Relaxed crystal structures

MgBeSn2P4 (I-4), relaxed in B3LYP:
{"group": "I-4", "cell": {"a": 5.667, "c": 11.449}, "sites": [["Mg", "2a", 0, 0, 0], ["Be", "2c", 0, 0.5, 0.25], ["Sn", "2b", 0, 0, 0.5], ["Sn", "2d", 0, 0.5, 0.75], ["P", "8g", 0.2243, 0.2732, 0.1342]]}

CaBeSn2P4 (I-4), relaxed in B3LYP:
{"group": "I-4", "cell": {"a": 5.834, "c": 11.742}, "sites": [["Ca", "2a", 0, 0, 0], ["Be", "2c", 0, 0.5, 0.25], ["Sn", "2b", 0, 0, 0.5], ["Sn", "2d", 0, 0.5, 0.75], ["P", "8g", 0.2415, 0.2883, 0.1409]]}

MgBeGe2P4 (I-4), relaxed in B3LYP:
{"group": "I-4", "cell": {"a": 5.475, "c": 10.847}, "sites": [["Mg", "2a", 0, 0, 0], ["Be", "2c", 0, 0.5, 0.25], ["Ge", "2b", 0, 0, 0.5], ["Ge", "2d", 0, 0.5, 0.75], ["P", "8g", 0.2495, 0.272, 0.1338]]}

MgBeGe2As4 (I-4), relaxed in B3LYP:
{"group": "I-4", "cell": {"a": 5.697, "c": 11.35}, "sites": [["Mg", "2a", 0, 0, 0], ["Be", "2c", 0, 0.5, 0.25], ["Ge", "2b", 0, 0, 0.5], ["Ge", "2d", 0, 0.5, 0.75], ["As", "8g", 0.2448, 0.271, 0.1333]]}

MgBeSn2As4 (I-4), relaxed in B3LYP:
{"group": "I-4", "cell": {"a": 5.882, "c": 11.907}, "sites": [["Mg", "2a", 0, 0, 0], ["Be", "2c", 0, 0.5, 0.25], ["Sn", "2b", 0, 0, 0.5], ["Sn", "2d", 0, 0.5, 0.75], ["As", "8g", 0.2215, 0.2722, 0.1337]]}

CaBeGe2As4 (I-4), relaxed in B3LYP:
{"group": "I-4", "cell": {"a": 5.916, "c": 11.485}, "sites": [["Ca", "2a", 0, 0, 0], ["Be", "2c", 0, 0.5, 0.25], ["Ge", "2b", 0, 0, 0.5], ["Ge", "2d", 0, 0.5, 0.75], ["As", "8g", 0.2618, 0.2846, 0.1393]]}
